Relaxed structures: Im-3m W(110) on Fd-3m TiW(110) [bcc (110)]

12 cells of W(110) on 3 of TiW(110), with [1-1-2] along [1-1-2]; the film is strained by +0.4% and +0.4% in the plane and −0.1% along its normal. The learned potential PET-MAD placed the film on the substrate, for up to three pairs of terminations. DFT then relaxed up to 6 Å on each side of the interface, with the rest of the substrate held and the rest of the film rigid, and the same atoms of each slab alone.

The interface (Ti36W108), relaxed in r2SCAN+rVV10:
144
Lattice="4.4839 6.3411 0 -8.9677 6.3411 0 0 0 38.4" pbc="T T F"
Ti -2.241 3.147 6.931
Ti -4.483 4.777 6.934
Ti 0.001 4.777 6.934
Ti -6.725 9.488 6.931
Ti -2.241 9.488 6.931
Ti -4.483 11.118 6.934
W 0 1.574 7.117
W -6.725 6.344 7.112
W -2.241 6.344 7.112
W 2.243 6.344 7.112
W -4.484 7.915 7.117
W 0 7.915 7.117
Ti -2.243 1.586 9.214
W -4.485 3.178 9.175
W -0.001 3.178 9.175
W -2.242 4.745 9.174
W 2.242 4.745 9.174
Ti -4.485 6.337 9.216
Ti -0.001 6.337 9.216
Ti -6.726 7.927 9.214
Ti -2.242 7.927 9.214
W -4.485 9.519 9.175
W -2.242 11.087 9.174
Ti -4.485 12.678 9.216
W 0 1.585 11.435
Ti -2.242 3.171 11.435
Ti 2.242 3.171 11.435
Ti -4.484 4.756 11.435
Ti 0 4.756 11.435
W -6.726 6.341 11.435
W -2.242 6.341 11.435
W 2.242 6.341 11.435
W -4.484 7.926 11.435
W 0 7.926 11.435
Ti -2.242 9.512 11.435
Ti -4.484 11.097 11.435
Ti -0.021 0.017 13.682
W -4.495 3.182 13.673
W 0.003 3.168 13.673
W -2.227 4.748 13.673
W 2.251 4.747 13.66
W -6.725 4.761 13.673
Ti -4.449 6.33 13.686
Ti 0.016 6.329 13.685
Ti -6.701 7.912 13.682
Ti -2.254 7.941 13.686
Ti 2.211 7.94 13.686
W -4.49 9.524 13.66
W 0.008 1.577 15.88
Ti -2.243 3.154 15.9
Ti 2.213 3.192 15.916
Ti -4.476 4.779 15.9
Ti -0.024 4.763 15.908
W 2.252 6.342 15.899
W -6.726 6.356 15.881
W -2.238 6.357 15.9
W -4.487 7.932 15.899
W 0.002 7.916 15.9
Ti -2.21 9.511 15.908
Ti -4.448 11.082 15.916
W 0.122 3.101 18.139
W 2.269 4.739 18.091
Ti 0.024 6.328 18.1
Ti -2.257 7.948 18.1
W -4.502 9.536 18.091
W -2.354 11.175 18.139
Ti -0.141 0.122 18.165
Ti -2.406 1.714 18.201
W -4.623 3.287 18.161
W -2.093 4.647 18.161
Ti -4.309 6.221 18.201
Ti -6.575 7.813 18.164
W 1.911 3.408 20.437
W 2.577 6.108 20.421
W -4.806 8.168 20.421
W -4.139 10.869 20.437
W -1.107 2.382 20.451
W -3.356 3.968 20.459
W -0.338 5.008 20.454
W -5.606 5.553 20.451
W -2.576 6.582 20.453
W -7.84 7.138 20.45
W 0.348 7.694 20.454
W -1.891 9.268 20.455
W -0.365 0.271 22.657
W -2.61 1.854 22.667
W 0.381 2.91 22.658
W -4.854 3.44 22.665
W -1.857 4.496 22.664
W -7.092 5.026 22.659
W 1.131 5.552 22.663
W -4.101 6.082 22.667
W -1.114 7.139 22.671
W -6.346 7.665 22.657
W -3.359 8.725 22.663
W -5.598 10.309 22.659
W -1.112 2.384 24.889
W 1.88 3.437 24.888
W -3.356 3.968 24.891
W -0.362 5.024 24.89
W -5.599 5.553 24.889
W 2.621 6.084 24.89
W -2.607 6.609 24.891
W -7.839 7.139 24.886
W 0.38 7.669 24.891
W -4.848 8.194 24.89
W -1.866 9.253 24.89
W -4.108 10.841 24.888
W -0.366 0.269 27.116
W -2.608 1.855 27.116
W 0.381 2.912 27.116
W -4.85 3.44 27.116
W -1.861 4.497 27.116
W -7.092 5.025 27.116
W 1.128 5.554 27.116
W -4.103 6.082 27.116
W -1.113 7.139 27.116
W -6.345 7.667 27.116
W -3.355 8.724 27.116
W -5.597 10.309 27.116
W -1.11 2.383 29.339
W 1.88 3.439 29.339
W -3.351 3.968 29.339
W -0.362 5.025 29.339
W -5.593 5.553 29.339
W 2.627 6.082 29.339
W -2.604 6.61 29.339
W -7.835 7.138 29.339
W 0.385 7.667 29.339
W -4.846 8.195 29.339
W -1.857 9.252 29.339
W -4.099 10.838 29.339
W -0.356 0.268 31.484
W -2.598 1.853 31.484
W 0.391 2.91 31.484
W -4.84 3.439 31.484
W -1.851 4.495 31.484
W -7.082 5.024 31.484
W 1.138 5.552 31.484
W -4.093 6.081 31.484
W -1.104 7.138 31.484
W -6.335 7.666 31.484
W -3.346 8.723 31.484
W -5.588 10.308 31.484

The strained slab of Im-3m W(110) alone (W72), relaxed in r2SCAN+rVV10:
72
Lattice="4.4839 6.3411 0 -8.9677 6.3411 0 0 0 24" pbc="T T F"
W -1.108 2.388 6.498
W 1.881 3.444 6.499
W -3.35 3.973 6.499
W -0.361 5.03 6.498
W -5.592 5.558 6.498
W 2.628 6.087 6.498
W -2.603 6.615 6.498
W -7.834 7.143 6.498
W 0.386 7.671 6.498
W -4.845 8.2 6.498
W -1.856 9.257 6.499
W -4.097 10.842 6.499
W -0.363 0.273 8.648
W -2.604 1.858 8.648
W 0.385 2.915 8.648
W -4.846 3.444 8.648
W -1.857 4.501 8.648
W -7.088 5.029 8.648
W 1.132 5.558 8.648
W -4.099 6.086 8.648
W -1.11 7.143 8.648
W -6.341 7.671 8.648
W -3.352 8.728 8.648
W -5.594 10.313 8.648
W -1.111 2.387 10.896
W 1.878 3.444 10.896
W -3.353 3.972 10.896
W -0.364 5.029 10.896
W -5.595 5.557 10.896
W 2.626 6.086 10.896
W -2.605 6.614 10.896
W -7.837 7.143 10.896
W 0.384 7.671 10.896
W -4.847 8.2 10.896
W -1.858 9.257 10.896
W -4.1 10.842 10.896
W -0.364 0.274 13.117
W -2.606 1.859 13.117
W 0.383 2.916 13.117
W -4.848 3.444 13.117
W -1.859 4.501 13.117
W -7.09 5.029 13.117
W 1.13 5.558 13.117
W -4.101 6.086 13.117
W -1.112 7.143 13.117
W -6.343 7.671 13.117
W -3.354 8.728 13.117
W -5.596 10.314 13.117
W -1.108 2.387 15.34
W 1.881 3.444 15.34
W -3.35 3.972 15.34
W -0.361 5.029 15.34
W -5.592 5.557 15.34
W 2.629 6.086 15.34
W -2.602 6.614 15.34
W -7.834 7.143 15.34
W 0.387 7.671 15.34
W -4.844 8.199 15.34
W -1.855 9.256 15.34
W -4.097 10.842 15.34
W -0.355 0.272 17.485
W -2.597 1.857 17.485
W 0.392 2.914 17.485
W -4.839 3.443 17.485
W -1.849 4.5 17.485
W -7.081 5.028 17.485
W 1.14 5.556 17.485
W -4.091 6.085 17.485
W -1.102 7.142 17.485
W -6.333 7.67 17.485
W -3.344 8.727 17.485
W -5.586 10.312 17.485
